Relaxed structures: P63/mmc Ru(0001) on Fddd Sc2Te3(001)

15 cells of Ru(0001) on 2 of Sc2Te3(001), with [5-4-10] along [110]; the film is strained by +2.1% and +0.0% in the plane and −0.3% along its normal. The learned potential PET-MAD placed the film on the substrate, for up to three pairs of terminations. DFT then relaxed up to 6 Å on each side of the interface, with the rest of the substrate held and the rest of the film rigid, and the same atoms of each slab alone.

The interface (Ru90Sc32Te48), relaxed in r2SCAN+rVV10:
170
Lattice="7.1562 0 0 -2.3794 13.4918 0 0 0 50.4" pbc="T T F"
Te 2.53 1.778 7.509
Te -0.136 4.969 7.504
Te 4.918 8.524 7.509
Te 2.253 11.715 7.504
Sc 4.773 3.379 8.054
Sc 0.006 10.125 8.054
Sc 3.577 0.004 9.551
Sc 1.194 3.374 9.552
Sc -1.191 6.75 9.551
Sc 3.582 10.12 9.552
Te 6.024 1.582 9.759
Te 3.517 5.167 9.759
Te 1.256 8.328 9.759
Te -1.251 11.912 9.759
Te 2.397 1.708 11.675
Sc 4.773 3.376 11.745
Te -0.004 5.039 11.676
Te 4.786 8.453 11.675
Sc 0.005 10.121 11.745
Te 2.384 11.785 11.676
Te 5.963 1.687 13.753
Sc 1.194 3.373 13.782
Te 3.581 5.059 13.753
Te 1.196 8.433 13.753
Sc 3.583 10.119 13.782
Te -1.187 11.805 13.753
Sc 0 0 15.82
Te 2.404 1.661 15.81
Sc 4.772 3.373 15.801
Te -0.015 5.085 15.81
Sc 2.388 6.746 15.82
Te 4.792 8.407 15.81
Sc 0.004 10.119 15.801
Te 2.373 11.83 15.81
Sc 1.194 3.373 17.839
Sc 3.583 10.119 17.839
Te 5.965 1.685 17.868
Te 3.58 5.061 17.868
Te 1.197 8.431 17.868
Te -1.188 11.806 17.868
Te 2.386 1.688 19.934
Te 0.003 5.058 19.934
Te 4.774 8.434 19.934
Te 2.391 11.804 19.934
Sc 0 0 19.963
Sc 2.388 6.746 19.963
Sc 3.578 0 22.001
Te 5.947 1.712 21.992
Sc 1.194 3.373 21.982
Te 3.598 5.034 21.992
Sc -1.19 6.746 22.001
Te 1.179 8.457 21.992
Sc 3.583 10.119 21.982
Te -1.17 11.78 21.992
Sc 0 0 24.02
Te 2.387 1.686 24.049
Te 0.001 5.06 24.049
Sc 2.388 6.746 24.02
Te 4.775 8.432 24.049
Te 2.39 11.806 24.049
Sc 3.59 0 26.132
Te 5.987 1.688 26.1
Te 3.611 5.024 26.092
Sc 5.967 6.737 26.134
Te 1.178 8.437 26.087
Te -1.174 11.797 26.085
Sc 4.806 3.344 28.118
Sc 2.396 6.732 28.072
Te 4.718 8.495 28.13
Sc -0.002 10.119 28.11
Te 2.398 11.751 28.129
Sc -2.361 13.47 28.091
Te 2.43 1.701 28.177
Te 0.042 5.017 28.191
Sc 5.946 6.794 30.108
Te 1.265 8.441 30.148
Te 6.283 1.796 30.197
Te 3.538 5.039 30.187
Te -1.429 11.629 30.195
Sc 1.257 13.453 30.19
Ru 5.912 0.336 32.417
Ru 0.862 2.153 32.409
Ru 0.368 4.875 32.423
Ru 5.004 5.724 32.395
Ru 2.475 6.665 32.397
Ru -0.048 7.569 32.394
Ru 4.544 8.455 32.413
Ru -0.543 10.261 32.419
Ru 4.059 11.155 32.421
Ru -0.974 12.975 32.444
Ru 3.378 1.289 32.477
Ru 5.465 3.057 32.454
Ru 2.904 3.902 32.468
Ru 2.047 9.385 32.469
Ru 1.545 12.039 32.46
Ru 5.07 9.92 34.447
Ru 4.405 0.041 34.481
Ru 1.872 0.971 34.493
Ru 6.48 1.85 34.467
Ru 3.942 2.754 34.514
Ru 1.371 3.639 34.476
Ru 6.034 4.564 34.466
Ru 3.443 5.451 34.485
Ru 0.925 6.325 34.451
Ru 5.533 7.257 34.452
Ru 3.019 8.134 34.459
Ru 0.466 9.057 34.491
Ru 2.539 10.864 34.512
Ru -0.018 11.743 34.477
Ru 4.583 12.64 34.464
Ru 5.959 0.354 36.582
Ru 3.411 1.261 36.599
Ru 0.857 2.158 36.595
Ru 5.484 3.059 36.594
Ru 2.929 3.955 36.588
Ru 0.393 4.861 36.599
Ru 5.004 5.751 36.572
Ru 2.462 6.656 36.592
Ru -0.076 7.549 36.567
Ru 4.532 8.456 36.592
Ru 1.996 9.343 36.587
Ru -0.56 10.247 36.583
Ru 4.071 11.15 36.586
Ru 1.506 12.05 36.599
Ru -1.033 12.947 36.589
Ru 4.424 0.044 38.726
Ru 1.88 0.943 38.726
Ru 6.492 1.843 38.726
Ru 3.948 2.742 38.726
Ru 1.404 3.642 38.726
Ru 6.016 4.541 38.726
Ru 3.472 5.441 38.726
Ru 0.928 6.34 38.726
Ru 5.54 7.24 38.726
Ru 2.996 8.139 38.726
Ru 0.452 9.039 38.726
Ru 5.064 9.938 38.726
Ru 2.52 10.837 38.726
Ru -0.024 11.737 38.726
Ru 4.588 12.636 38.726
Ru 5.962 0.35 40.868
Ru 3.418 1.25 40.868
Ru 0.874 2.149 40.868
Ru 5.486 3.049 40.868
Ru 2.942 3.948 40.868
Ru 0.398 4.848 40.868
Ru 5.01 5.747 40.868
Ru 2.466 6.646 40.868
Ru -0.078 7.546 40.868
Ru 4.534 8.445 40.868
Ru 1.99 9.345 40.868
Ru -0.554 10.244 40.868
Ru 4.058 11.144 40.868
Ru 1.514 12.043 40.868
Ru -1.03 12.943 40.868
Ru 4.422 0.038 42.91
Ru 1.878 0.938 42.91
Ru 6.49 1.837 42.91
Ru 3.946 2.737 42.91
Ru 1.402 3.636 42.91
Ru 6.014 4.536 42.91
Ru 3.47 5.435 42.91
Ru 0.926 6.335 42.91
Ru 5.538 7.234 42.91
Ru 2.994 8.134 42.91
Ru 0.45 9.033 42.91
Ru 5.062 9.932 42.91
Ru 2.518 10.832 42.91
Ru -0.026 11.731 42.91
Ru 4.586 12.631 42.91

The strained slab of P63/mmc Ru(0001) alone (Ru90), relaxed in r2SCAN+rVV10:
90
Lattice="7.1562 0 0 -2.3794 13.4918 0 0 0 24" pbc="T T F"
Ru 5.966 0.353 6.769
Ru 3.422 1.252 6.769
Ru 0.878 2.152 6.769
Ru 5.49 3.051 6.769
Ru 2.946 3.951 6.769
Ru 0.402 4.85 6.769
Ru 5.014 5.749 6.769
Ru 2.47 6.649 6.769
Ru -0.074 7.548 6.769
Ru 4.538 8.448 6.769
Ru 1.994 9.347 6.769
Ru -0.55 10.247 6.769
Ru 4.062 11.146 6.769
Ru 1.518 12.046 6.769
Ru -1.026 12.945 6.769
Ru 4.425 0.039 8.799
Ru 1.881 0.938 8.799
Ru 6.493 1.837 8.799
Ru 3.949 2.737 8.799
Ru 1.405 3.636 8.799
Ru 6.017 4.536 8.799
Ru 3.473 5.435 8.799
Ru 0.929 6.335 8.799
Ru 5.542 7.234 8.799
Ru 2.998 8.134 8.799
Ru 0.453 9.033 8.799
Ru 5.066 9.932 8.799
Ru 2.522 10.832 8.799
Ru -0.022 11.731 8.799
Ru 4.59 12.631 8.799
Ru 5.968 0.348 10.915
Ru 3.424 1.247 10.915
Ru 0.88 2.147 10.915
Ru 5.492 3.046 10.915
Ru 2.948 3.946 10.915
Ru 0.404 4.845 10.915
Ru 5.016 5.745 10.915
Ru 2.472 6.644 10.915
Ru -0.072 7.543 10.915
Ru 4.54 8.443 10.915
Ru 1.996 9.342 10.915
Ru -0.548 10.242 10.915
Ru 4.065 11.141 10.915
Ru 1.52 12.041 10.915
Ru -1.024 12.94 10.915
Ru 4.431 0.04 13.052
Ru 1.887 0.939 13.052
Ru 6.5 1.838 13.052
Ru 3.956 2.738 13.052
Ru 1.412 3.637 13.052
Ru 6.024 4.537 13.052
Ru 3.48 5.436 13.052
Ru 0.936 6.336 13.052
Ru 5.548 7.235 13.052
Ru 3.004 8.135 13.052
Ru 0.46 9.034 13.052
Ru 5.072 9.934 13.052
Ru 2.528 10.833 13.052
Ru -0.016 11.732 13.052
Ru 4.596 12.632 13.052
Ru 5.97 0.346 15.194
Ru 3.426 1.245 15.194
Ru 0.882 2.145 15.194
Ru 5.494 3.044 15.194
Ru 2.95 3.944 15.194
Ru 0.406 4.843 15.194
Ru 5.018 5.743 15.194
Ru 2.474 6.642 15.194
Ru -0.07 7.541 15.194
Ru 4.542 8.441 15.194
Ru 1.998 9.34 15.194
Ru -0.546 10.24 15.194
Ru 4.066 11.139 15.194
Ru 1.522 12.039 15.194
Ru -1.022 12.938 15.194
Ru 4.43 0.034 17.236
Ru 1.885 0.933 17.236
Ru 6.498 1.833 17.236
Ru 3.954 2.732 17.236
Ru 1.41 3.632 17.236
Ru 6.022 4.531 17.236
Ru 3.478 5.431 17.236
Ru 0.934 6.33 17.236
Ru 5.546 7.229 17.236
Ru 3.002 8.129 17.236
Ru 0.458 9.028 17.236
Ru 5.07 9.928 17.236
Ru 2.526 10.827 17.236
Ru -0.018 11.727 17.236
Ru 4.594 12.626 17.236
